Relaxed structures from a DFT study of interstitial Co in SiGe (F-43m)

They can include metastable forms and reference structures, such as a clean host or a free molecule. Learned potentials proposed many of the starting structures, and made any amorphous part.

A periodic cell (CoGe128Si128, charge +1, net moment 2 μB), relaxed in HSE06:
257
Lattice="-11.1025 11.1025 11.1025 11.1025 -11.1025 11.1025 11.1025 11.1025 -11.1025" pbc="T T T"
Si 9.716 9.717 -9.716
Ge 8.331 8.332 -8.324
Si 12.488 9.714 -6.941
Si 9.713 12.489 -6.941
Ge 13.878 5.55 -5.551
Ge 11.103 8.325 -5.553
Ge 8.324 11.104 -5.553
Ge 5.55 13.878 -5.551
Ge 8.331 5.554 -5.546
Ge 5.553 8.332 -5.546
Si 4.162 4.163 -4.16
Si 9.716 4.162 -4.161
Si 15.265 4.163 -4.163
Si 6.937 6.938 -4.162
Si 12.488 6.937 -4.164
Si 4.161 9.717 -4.161
Si 9.707 9.708 -4.17
Si 6.936 12.489 -4.164
Si 4.163 15.265 -4.163
Ge 2.775 2.776 -2.772
Ge 8.326 2.776 -2.775
Ge 13.878 2.776 -2.776
Ge 11.103 5.55 -2.774
Ge 16.653 5.55 -2.775
Ge 5.551 5.551 -2.774
Ge 2.775 8.327 -2.775
Ge 8.324 8.325 -2.774
Ge 13.878 8.322 -2.775
Ge 5.549 11.104 -2.774
Ge 11.094 11.095 -2.783
Ge 2.775 13.878 -2.776
Ge 8.321 13.879 -2.775
Ge 5.549 16.654 -2.775
Si 4.163 1.388 -1.386
Si 9.714 1.388 -1.387
Si 15.265 1.389 -1.388
Si 1.387 4.163 -1.386
Si 6.939 4.163 -1.387
Si 12.49 4.162 -1.388
Si 4.162 6.939 -1.387
Si 9.713 6.937 -1.389
Si 15.264 6.935 -1.387
Si 1.387 9.715 -1.387
Si 6.936 9.714 -1.389
Si 12.478 9.71 -1.399
Si 4.161 12.49 -1.388
Si 9.709 12.478 -1.4
Si 1.389 15.266 -1.388
Si 6.935 15.265 -1.387
Ge 2.775 0 0
Ge 8.326 0.001 0
Ge 13.878 0.003 0
Ge 19.429 0.001 0.001
Ge -0.001 2.776 0
Ge 5.551 2.776 0
Ge 11.102 2.776 0
Ge 16.654 2.776 0
Ge 13.878 5.548 0
Ge 2.775 5.552 0
Ge 8.326 5.55 0
Ge 0 8.327 0
Ge 5.55 8.327 0
Ge 11.102 8.322 0.001
Ge 2.775 11.102 0
Ge 8.321 11.102 0.001
Ge 0.003 13.878 0
Ge 5.547 13.878 0
Ge 2.775 16.654 0
Ge 0 19.43 0.001
Si 4.162 -1.388 1.388
Si 9.713 -1.385 1.39
Si 15.264 -1.384 1.387
Si 1.387 1.388 1.387
Si 6.939 1.388 1.388
Si 12.49 1.389 1.388
Si 18.041 1.388 1.388
Si -1.389 4.163 1.388
Si 4.163 4.163 1.387
Si 9.714 4.163 1.388
Si 15.265 4.162 1.388
Si 1.388 6.939 1.388
Si 6.936 6.937 1.386
Si 12.491 6.935 1.387
Si -1.386 9.714 1.39
Si 4.163 9.715 1.388
Si 9.704 9.704 1.381
Si 1.389 12.49 1.388
Si 6.935 12.491 1.387
Si -1.385 15.265 1.387
Si 4.161 15.266 1.388
Si 1.387 18.042 1.388
Ge 2.775 -2.776 2.775
Ge 8.324 -2.774 2.775
Ge 13.878 -2.771 2.776
Ge 0 0.001 2.774
Ge 5.551 0 2.774
Ge 11.103 0.002 2.775
Ge 16.653 0.002 2.776
Ge -2.776 2.776 2.775
Ge 2.775 2.776 2.773
Ge 8.326 2.775 2.775
Ge 13.878 2.776 2.776
Ge 11.102 5.55 2.776
Ge 16.652 5.55 2.775
Ge -0.001 5.551 2.774
Ge 5.55 5.55 2.774
Ge -2.774 8.325 2.775
Ge 2.775 8.327 2.775
Ge 8.321 8.322 2.778
Ge 13.877 8.322 2.776
Ge 0.001 11.104 2.775
Ge 5.549 11.103 2.776
Ge 11.07 11.071 2.808
Ge -2.771 13.879 2.776
Ge 2.775 13.878 2.776
Ge 8.321 13.878 2.776
Ge 0.001 16.654 2.776
Ge 5.549 16.653 2.775
Si 9.707 -4.156 4.171
Si 15.259 -4.153 4.174
Si 6.937 -1.386 4.163
Si 12.488 -1.385 4.165
Si 18.04 -1.387 4.162
Si 4.162 1.389 4.16
Si 9.716 1.39 4.162
Si 15.265 1.388 4.164
Si 1.388 4.163 4.16
Si 6.939 4.165 4.161
Si 12.49 4.163 4.164
Si 18.039 4.162 4.162
Si -1.387 6.938 4.163
Si 4.165 6.94 4.161
Si 9.715 6.938 4.162
Si -4.157 9.708 4.171
Si 1.389 9.717 4.162
Si 6.937 9.716 4.162
Si 12.497 9.704 4.174
Si -1.386 12.489 4.165
Si 4.163 12.491 4.164
Si 9.704 12.497 4.174
Si -4.154 15.259 4.174
Si 1.387 15.265 4.164
Si -1.387 18.04 4.162
Si 4.161 18.04 4.162
Ge 5.553 -2.781 5.546
Ge 2.775 0 5.547
Ge 8.331 -0.002 5.546
Ge -0.001 2.776 5.547
Ge 5.551 2.775 5.547
Ge -2.781 5.554 5.546
Ge 2.775 5.551 5.547
Ge 8.328 5.55 5.55
Ge -0.003 8.332 5.546
Ge 5.549 8.329 5.55
Ge 8.324 -5.552 5.553
Ge 13.878 -5.551 5.557
Ge 11.103 -2.774 5.553
Ge 13.878 0.001 5.552
Ge 11.103 2.775 5.551
Ge 13.877 5.55 5.552
Ge -5.553 8.325 5.553
Ge 11.099 8.322 5.557
Ge -2.774 11.104 5.553
Ge 2.775 11.103 5.551
Ge 8.321 11.1 5.557
Ge -5.552 13.879 5.557
Ge 0 13.878 5.552
Ge 5.55 13.878 5.552
Si 9.713 -6.937 6.942
Si 6.937 -4.165 6.941
Si 12.488 -4.162 6.942
Si 4.156 -1.398 6.929
Si 9.715 -1.387 6.941
Si 1.375 1.376 6.934
Si 6.949 1.395 6.929
Si 12.49 1.388 6.939
Si -1.399 4.157 6.929
Si 4.175 4.175 6.934
Si 9.717 4.165 6.938
Si -4.165 6.938 6.941
Si 1.394 6.949 6.929
Si 6.945 6.946 6.932
Si 12.492 6.937 6.941
Si -6.938 9.714 6.942
Si -1.387 9.716 6.941
Si 4.165 9.717 6.938
Si 9.715 9.716 6.941
Si -4.163 12.489 6.942
Si 1.388 12.491 6.939
Si 6.936 12.492 6.941
Ge 8.326 -8.327 8.328
Ge 11.103 -5.552 8.329
Ge 8.331 -2.781 8.325
Ge 5.582 -0.032 8.296
Ge 11.103 0 8.327
Ge 2.775 2.776 8.299
Ge 8.331 2.775 8.327
Ge -0.032 5.583 8.296
Ge 5.558 5.559 8.319
Ge 11.104 5.55 8.328
Ge -8.328 8.327 8.328
Ge -2.781 8.332 8.325
Ge 2.775 8.332 8.327
Ge 8.328 8.329 8.328
Ge -5.553 11.104 8.329
Ge -0.001 11.104 8.327
Ge 5.55 11.104 8.328
Si 9.714 -9.714 9.715
Si 6.938 -6.939 9.716
Si 9.716 -4.165 9.717
Si 6.949 -1.398 9.722
Si 4.196 1.355 9.682
Si 9.718 1.389 9.716
Si 1.354 4.196 9.682
Si 6.944 4.175 9.703
Si -6.94 6.939 9.716
Si -1.399 6.949 9.722
Si 4.175 6.944 9.703
Si 9.717 6.94 9.713
Si -9.715 9.715 9.715
Si -4.166 9.717 9.717
Si 1.388 9.718 9.716
Si 6.939 9.717 9.713
Ge 8.326 -5.552 11.103
Ge 5.551 -2.781 11.102
Ge 2.775 -0.028 11.103
Ge 8.331 0 11.102
Ge -0.029 2.776 11.103
Co 2.775 2.776 11.103
Ge 5.579 2.776 11.103
Ge -2.781 5.551 11.102
Ge 2.775 5.579 11.103
Ge 8.331 5.551 11.103
Ge -5.553 8.327 11.103
Ge -0.001 8.332 11.102
Ge 5.551 8.332 11.103
Si 6.939 -4.166 12.492
Si 4.175 -1.393 12.503
Si 1.354 1.355 12.524
Si 6.944 1.376 12.503
Si -1.394 4.175 12.503
Si 4.196 4.196 12.524
Si -4.167 6.94 12.492
Si 1.375 6.944 12.503
Si 6.949 6.949 12.484
Ge 5.558 -0.008 13.886
Ge 2.775 2.776 13.907
Ge -0.009 5.559 13.886
Ge 5.582 5.583 13.91
Si 4.165 -4.166 15.267
Si 4.175 1.376 15.271
Si -4.167 4.165 15.267
Si 1.375 4.175 15.272
Ge 2.774 0 16.659
Ge -0.001 2.775 16.659
Si 1.388 1.389 18.046
Ge -0.001 0 19.431

A periodic cell (CoGe128Si128, net moment 1 μB), relaxed in r2SCAN:
257
Lattice="-11.0934 11.0934 11.0934 11.0934 -11.0934 11.0934 11.0934 11.0934 -11.0934" pbc="T T T"
Si 9.705 9.708 -9.705
Ge 8.32 8.32 -8.318
Si 9.708 6.933 -6.933
Si 6.933 9.707 -6.934
Ge 5.556 13.872 -5.555
Ge 8.319 5.547 -5.548
Ge 13.867 5.546 -5.545
Ge 5.546 8.321 -5.547
Ge 11.095 8.319 -5.546
Ge 8.321 11.095 -5.549
Si 4.161 4.161 -4.162
Si 9.704 4.16 -4.162
Si 15.255 4.161 -4.157
Si 6.933 6.934 -4.161
Si 12.481 6.933 -4.158
Si 4.16 9.708 -4.16
Si 9.707 9.707 -4.162
Si 6.935 12.482 -4.163
Ge 8.319 2.773 -2.774
Ge 13.864 2.775 -2.774
Ge 5.547 5.547 -2.774
Ge 11.09 5.547 -2.775
Ge 2.774 8.321 -2.773
Ge 8.319 8.322 -2.775
Ge 5.546 11.096 -2.775
Ge 2.775 13.868 -2.776
Si 4.16 1.387 -1.387
Si 9.705 1.388 -1.386
Si 1.394 4.164 -1.39
Si 6.932 4.16 -1.387
Si 12.475 4.161 -1.388
Si 18.017 4.152 -1.374
Si 4.162 6.935 -1.386
Si 9.705 6.934 -1.388
Si 1.389 9.71 -1.388
Si 6.933 9.709 -1.389
Si 4.16 12.481 -1.388
Si 1.388 15.254 -1.388
Ge 13.863 -0.003 0.002
Ge 19.41 0.002 0.002
Ge 0.018 2.76 -0.013
Ge 5.546 2.774 0
Ge 11.091 2.774 0.001
Ge 16.626 2.768 0.003
Ge 2.775 5.55 0.002
Ge 8.319 5.547 0
Ge 13.86 5.547 -0.003
Ge 0.005 8.325 0.001
Ge 5.548 8.322 -0.001
Ge 11.091 8.321 0
Ge 2.775 11.095 0.001
Ge 8.319 11.095 -0.002
Ge 0.002 13.868 0
Ge 5.547 13.869 -0.002
Ge 2.774 16.641 -0.001
Ge -0.002 19.414 0.002
Si 4.162 -1.389 1.387
Si 1.394 1.381 1.391
Si 6.932 1.385 1.386
Si 12.473 1.382 1.387
Si 18.014 1.386 1.384
Si -1.36 4.136 1.375
Si 15.234 4.15 1.382
Si 4.16 4.161 1.388
Si 9.705 4.16 1.387
Si 1.387 6.94 1.385
Si 6.933 6.934 1.387
Si 12.476 6.934 1.386
Si -1.383 9.702 1.387
Si 4.163 9.709 1.386
Si 9.705 9.708 1.386
Si 1.387 12.481 1.387
Si 6.933 12.483 1.385
Si -1.386 15.254 1.386
Si 4.16 15.254 1.386
Si 1.387 18.027 1.387
Ge 2.774 -2.774 2.774
Ge 8.318 -2.776 2.774
Ge 0 0 2.774
Ge 5.548 -0.002 2.774
Ge 11.088 -0.004 2.773
Ge 16.636 -0.004 2.773
Ge 2.777 2.772 2.776
Ge 8.319 2.772 2.773
Ge 13.857 2.767 2.775
Ge 19.415 2.762 2.762
Ge 0.022 5.547 2.774
Ge 5.547 5.547 2.774
Ge 11.091 5.547 2.773
Ge 16.598 5.547 2.773
Co -2.624 5.552 2.776
Ge -2.771 8.331 2.786
Ge 2.777 8.322 2.771
Ge 8.319 8.321 2.774
Ge 13.857 8.327 2.772
Ge 0 11.094 2.773
Ge 5.548 11.096 2.773
Ge -2.773 13.867 2.772
Ge 2.774 13.868 2.773
Ge 0.001 16.64 2.774
Si 4.16 -4.16 4.162
Si 9.707 -4.159 4.161
Si 15.251 -4.16 4.16
Si 1.387 -1.387 4.16
Si 6.934 -1.389 4.162
Si 12.48 -1.386 4.16
Si -1.383 1.391 4.161
Si 4.163 1.385 4.161
Si 9.705 1.385 4.161
Si 15.255 1.389 4.158
Si 1.387 4.154 4.163
Si 6.933 4.159 4.16
Si 12.476 4.16 4.161
Si 4.16 6.933 4.16
Si 9.705 6.933 4.16
Si 15.234 6.944 4.165
Si -1.358 6.959 4.175
Si 1.395 9.713 4.156
Si 6.933 9.708 4.161
Si 12.473 9.711 4.16
Si -1.389 12.479 4.159
Si 4.162 12.483 4.16
Si -4.16 15.254 4.158
Si 1.387 15.253 4.161
Ge 8.32 -5.545 5.548
Ge 13.865 -5.546 5.548
Ge 5.547 -2.775 5.55
Ge 11.094 -2.772 5.547
Ge 2.775 -0.002 5.547
Ge 8.319 -0.002 5.549
Ge 13.868 0.002 5.547
Ge 0.005 2.769 5.547
Ge 5.548 2.772 5.548
Ge 11.091 2.773 5.547
Ge 2.775 5.544 5.546
Ge 8.319 5.546 5.547
Ge 13.86 5.546 5.549
Ge 5.546 8.32 5.547
Ge 11.091 8.32 5.546
Ge -2.777 11.092 5.544
Ge 2.777 11.098 5.548
Ge 8.319 11.095 5.549
Ge -5.547 13.868 5.545
Ge -0.002 13.866 5.546
Ge 5.548 13.869 5.548
Ge -2.767 5.554 5.555
Ge 0.02 8.336 5.561
Si 9.704 -6.931 6.937
Si 6.934 -4.161 6.937
Si 12.479 -4.159 6.935
Si 4.16 -1.388 6.935
Si 9.707 -1.387 6.935
Si 1.389 1.383 6.935
Si 6.933 1.385 6.936
Si 12.48 1.388 6.933
Si -1.381 4.154 6.926
Si 4.162 4.159 6.933
Si 9.705 4.159 6.935
Si 15.256 4.161 6.928
Si -4.17 6.942 6.922
Si 1.395 6.93 6.938
Si 6.932 6.934 6.934
Si 12.475 6.933 6.935
Si -1.389 9.712 6.935
Si 4.16 9.707 6.934
Si 9.705 9.706 6.933
Si -4.161 12.48 6.932
Si 1.385 12.481 6.933
Si 6.933 12.482 6.936
Ge 8.318 -8.318 8.326
Ge 5.549 -5.548 8.326
Ge 11.092 -5.545 8.323
Ge 2.776 -2.774 8.323
Ge 8.322 -2.774 8.324
Ge 0 -0.001 8.32
Ge 5.547 -0.002 8.322
Ge 11.093 0.001 8.32
Ge -2.772 2.775 8.317
Ge 2.774 2.773 8.32
Ge 8.319 2.772 8.322
Ge -5.546 5.548 8.315
Ge -0.001 5.546 8.317
Ge 5.547 5.546 8.321
Ge 11.09 5.547 8.322
Ge -2.776 8.318 8.314
Ge 2.776 8.321 8.324
Ge 8.319 8.32 8.321
Ge 13.864 8.319 8.321
Ge -5.548 11.094 8.319
Ge -0.001 11.096 8.323
Ge 5.546 11.093 8.321
Ge 11.093 11.091 8.318
Ge -8.318 13.867 8.317
Si 4.163 -4.161 9.713
Si 9.713 -4.154 9.714
Si 1.386 -1.388 9.707
Si 6.936 -1.388 9.71
Si -1.386 1.388 9.705
Si 4.16 1.386 9.707
Si 9.707 1.387 9.709
Si -4.16 4.161 9.703
Si 1.386 4.159 9.705
Si 6.933 4.16 9.708
Si -6.933 6.934 9.705
Si -1.39 6.932 9.703
Si 4.162 6.933 9.709
Si 9.705 6.934 9.709
Si -9.708 9.706 9.707
Si -4.161 9.705 9.704
Si 1.385 9.706 9.707
Si 6.932 9.707 9.708
Si 4.153 12.476 9.705
Si 9.705 12.476 9.705
Ge 8.326 -5.553 11.087
Ge 5.557 -2.778 11.102
Ge 2.774 -0.002 11.094
Ge 8.322 -0.002 11.097
Ge 0.001 2.773 11.093
Ge 5.546 2.773 11.094
Ge -2.774 5.546 11.092
Ge 2.772 5.546 11.092
Ge 8.319 5.547 11.095
Ge -5.546 8.319 11.092
Ge -0.003 8.318 11.091
Ge 5.547 8.319 11.095
Ge -8.317 11.09 11.093
Ge -2.775 11.092 11.092
Si 6.931 -4.179 12.504
Si 4.161 -1.388 12.482
Si 1.387 1.386 12.48
Si 6.933 1.386 12.481
Si -1.387 4.16 12.479
Si 4.158 4.16 12.48
Si -4.16 6.932 12.48
Si 1.384 6.932 12.479
Si 6.933 6.933 12.482
Si -1.39 9.704 12.479
Si 4.157 9.703 12.48
Ge -0.005 0.004 13.867
Ge 5.542 0.004 13.867
Ge -2.775 2.776 13.867
Ge 2.77 2.776 13.867
Ge -5.548 5.547 13.867
Ge -0.002 5.547 13.867
Ge 5.545 5.547 13.867
Ge 2.77 8.318 13.866
Si 6.931 -6.914 15.23
Si 6.921 -1.386 15.257
Si -1.39 1.39 15.254
Si 4.157 1.39 15.253
Si -4.16 4.162 15.254
Si 1.384 4.162 15.255
Ge 5.533 -2.768 16.638
Ge 2.769 0.003 16.638
Ge -0.003 2.776 16.642
Si 4.153 -1.383 18.029
Si 1.385 1.388 18.026

A periodic cell (CoGe128Si128, net moment 1 μB), relaxed in HSE06:
257
Lattice="-11.1025 11.1025 11.1025 11.1025 -11.1025 11.1025 11.1025 11.1025 -11.1025" pbc="T T T"
Si 9.713 9.716 -9.713
Ge 8.327 8.327 -8.325
Si 9.716 6.939 -6.938
Si 6.939 9.715 -6.939
Ge 8.326 5.552 -5.552
Ge 5.551 8.328 -5.552
Ge 11.104 8.326 -5.55
Ge 8.329 11.103 -5.553
Ge 5.559 13.882 -5.557
Ge 13.878 5.551 -5.55
Si 4.165 4.164 -4.165
Si 9.713 4.163 -4.165
Si 15.267 4.163 -4.162
Si 6.939 6.94 -4.164
Si 12.492 6.938 -4.161
Si 4.164 9.716 -4.164
Si 9.716 9.714 -4.165
Si 6.942 12.491 -4.166
Si 4.166 15.268 -4.168
Ge 8.326 2.776 -2.776
Ge 13.875 2.776 -2.776
Ge 5.552 5.552 -2.776
Ge 11.1 5.551 -2.777
Ge 2.777 8.328 -2.775
Ge 8.327 8.328 -2.777
Ge 5.552 11.105 -2.777
Ge 2.778 13.88 -2.778
Ge 2.773 19.429 -2.774
Si 4.164 1.388 -1.387
Si 9.713 1.389 -1.387
Si 1.395 4.168 -1.391
Si 6.938 4.164 -1.388
Si 12.486 4.163 -1.389
Si 18.033 4.157 -1.378
Si 4.166 6.941 -1.388
Si 9.713 6.94 -1.388
Si 1.39 9.718 -1.388
Si 6.94 9.717 -1.39
Si 4.164 12.492 -1.389
Si 1.389 15.267 -1.389
Ge 8.326 -0.001 -0.001
Ge 13.875 -0.003 0.001
Ge 19.426 0.001 0.002
Ge 0.02 2.76 -0.014
Ge 5.551 2.776 0.001
Ge 11.1 2.776 0.001
Ge 16.642 2.771 0.002
Ge 2.778 5.555 0.002
Ge 8.326 5.552 0
Ge 13.872 5.551 -0.002
Ge 0.004 8.331 0.001
Ge 5.553 8.329 -0.001
Ge 11.1 8.327 0
Ge 2.778 11.104 0
Ge 8.327 11.104 -0.001
Ge 0.002 13.879 0
Ge 5.552 13.88 -0.002
Ge 2.776 16.655 -0.001
Ge -0.002 19.43 0.001
Si 1.396 1.382 1.393
Si 6.938 1.387 1.388
Si 12.484 1.384 1.388
Si 18.029 1.386 1.384
Si -1.359 4.137 1.375
Si 4.164 4.164 1.389
Si 9.713 4.163 1.388
Si 15.249 4.155 1.383
Si 1.389 6.945 1.385
Si 6.939 6.94 1.388
Si 12.487 6.94 1.388
Si -1.384 9.712 1.388
Si 4.167 9.717 1.387
Si 9.713 9.716 1.388
Si 1.389 12.492 1.388
Si 6.94 12.493 1.387
Si -1.387 15.266 1.388
Si 4.164 15.267 1.387
Si 1.388 18.042 1.388
Ge 2.777 -2.776 2.776
Ge 8.326 -2.778 2.776
Ge 0 -0.001 2.777
Ge 5.553 -0.003 2.777
Ge 11.098 -0.003 2.776
Ge 16.65 -0.004 2.775
Ge 2.78 2.774 2.779
Ge 8.326 2.774 2.776
Ge 13.87 2.77 2.777
Ge 19.43 2.76 2.765
Co -2.625 5.547 2.776
Ge 0.023 5.551 2.776
Ge 5.552 5.551 2.776
Ge 11.1 5.551 2.776
Ge 16.615 5.552 2.776
Ge -2.775 8.343 2.787
Ge 2.78 8.329 2.773
Ge 8.326 8.328 2.776
Ge 13.869 8.333 2.775
Ge 0 11.104 2.775
Ge 5.553 11.105 2.775
Ge -2.776 13.879 2.775
Ge 2.777 13.879 2.776
Ge 0.001 16.654 2.776
Si 4.164 -4.164 4.165
Si 9.715 -4.163 4.164
Si 15.265 -4.163 4.164
Si 1.389 -1.389 4.164
Si 6.94 -1.39 4.165
Si 12.491 -1.387 4.163
Si -1.384 1.391 4.164
Si 4.167 1.385 4.164
Si 9.713 1.386 4.164
Si 15.268 1.39 4.162
Si 1.389 4.157 4.166
Si 6.939 4.163 4.164
Si 12.487 4.163 4.164
Si 4.164 6.939 4.163
Si 9.713 6.939 4.163
Si 15.249 6.949 4.169
Si -1.361 6.964 4.176
Si 1.395 9.72 4.159
Si 6.938 9.716 4.164
Si -1.39 12.49 4.163
Si 4.166 12.493 4.164
Si -4.164 15.266 4.162
Si 1.388 15.266 4.164
Ge -2.779 11.102 5.55
Ge 8.327 -5.55 5.553
Ge 13.877 -5.551 5.552
Ge 5.552 -2.777 5.554
Ge 11.104 -2.775 5.552
Ge 2.778 -0.002 5.552
Ge 8.327 -0.002 5.553
Ge 13.879 0.002 5.551
Ge 0.004 2.772 5.551
Ge 5.553 2.774 5.553
Ge 11.1 2.775 5.552
Ge 2.778 5.548 5.55
Ge -2.77 5.559 5.562
Ge 8.326 5.551 5.552
Ge 13.872 5.552 5.554
Ge 0.019 8.341 5.565
Ge 5.551 8.327 5.551
Ge 11.1 8.327 5.551
Ge 2.779 11.106 5.552
Ge 8.326 11.104 5.553
Ge -5.551 13.879 5.55
Ge -0.002 13.878 5.55
Ge 5.552 13.88 5.553
Si 9.712 -6.937 6.943
Si 6.94 -4.165 6.943
Si 12.49 -4.162 6.94
Si 4.164 -1.389 6.941
Si 9.716 -1.389 6.941
Si 1.39 1.385 6.94
Si 6.94 1.386 6.941
Si 12.49 1.389 6.939
Si -1.383 4.159 6.933
Si 4.166 4.162 6.94
Si 9.713 4.163 6.94
Si -4.173 6.946 6.93
Si 1.395 6.935 6.943
Si 6.938 6.939 6.939
Si 12.486 6.939 6.941
Si -1.39 9.719 6.941
Si 4.164 9.715 6.939
Si 9.713 9.714 6.939
Si -4.164 12.491 6.939
Si 1.386 12.491 6.938
Si 6.938 12.492 6.942
Ge 8.324 -8.325 8.332
Ge 5.552 -5.553 8.331
Ge 11.102 -5.549 8.329
Ge 2.778 -2.777 8.33
Ge 8.329 -2.777 8.33
Ge 0 -0.001 8.327
Ge 5.552 -0.002 8.329
Ge 11.103 0.001 8.327
Ge -2.773 2.777 8.325
Ge 2.777 2.775 8.327
Ge 8.327 2.775 8.329
Ge -0.001 5.55 8.325
Ge -5.55 5.553 8.323
Ge 5.552 5.551 8.328
Ge 11.1 5.551 8.329
Ge -2.778 8.325 8.322
Ge 2.778 8.327 8.33
Ge 8.326 8.327 8.327
Ge -5.552 11.103 8.327
Ge -0.001 11.104 8.329
Ge 5.55 11.102 8.328
Ge 11.102 11.101 8.325
Ge -8.324 13.878 8.324
Si 4.166 -4.165 9.72
Si 9.72 -4.159 9.722
Si 1.388 -1.389 9.716
Si 6.942 -1.389 9.718
Si -1.387 1.389 9.714
Si 4.164 1.387 9.716
Si 9.716 1.388 9.717
Si -4.163 4.165 9.712
Si 1.388 4.163 9.714
Si 6.939 4.163 9.716
Si -6.939 6.939 9.713
Si -1.39 6.938 9.711
Si 4.165 6.938 9.717
Si 9.713 6.939 9.717
Si -9.716 9.714 9.716
Si -4.164 9.713 9.713
Si 1.386 9.713 9.715
Si 6.938 9.714 9.716
Si 4.157 12.487 9.713
Si 9.712 12.486 9.713
Ge 8.333 -5.559 11.094
Ge 5.559 -2.78 11.109
Ge 2.777 -0.002 11.103
Ge 8.329 -0.001 11.105
Ge 0.001 2.775 11.103
Ge 5.551 2.775 11.103
Ge -2.776 5.55 11.102
Ge 2.775 5.551 11.102
Ge 8.326 5.551 11.104
Ge -5.55 8.325 11.102
Ge -0.003 8.325 11.101
Ge 5.551 8.326 11.104
Ge -8.324 11.099 11.102
Si 6.936 -4.177 12.512
Si 4.165 -1.39 12.493
Si 1.388 1.387 12.491
Si 6.939 1.387 12.491
Si -1.388 4.163 12.49
Si 4.162 4.163 12.491
Si -4.163 6.937 12.49
Si 1.385 6.938 12.489
Si 6.939 6.939 12.492
Si -6.937 9.712 12.491
Si -1.391 9.712 12.49
Si 4.16 9.711 12.49
Ge -0.004 0.004 13.879
Ge 5.547 0.004 13.879
Ge -2.777 2.778 13.878
Ge 2.773 2.778 13.879
Ge -5.552 5.551 13.878
Ge -0.002 5.551 13.878
Ge 5.55 5.551 13.878
Ge 2.773 8.325 13.878
Si 6.936 -6.925 15.246
Si 1.382 -1.384 15.266
Si 6.926 -1.385 15.27
Si -1.391 1.391 15.267
Si 4.16 1.391 15.266
Si -4.163 4.165 15.267
Si 1.385 4.165 15.267
Ge 5.539 -2.771 16.653
Ge 2.772 0.003 16.653
Ge -0.003 2.778 16.656
Si 4.157 -1.384 18.044
Si 1.386 1.389 18.042
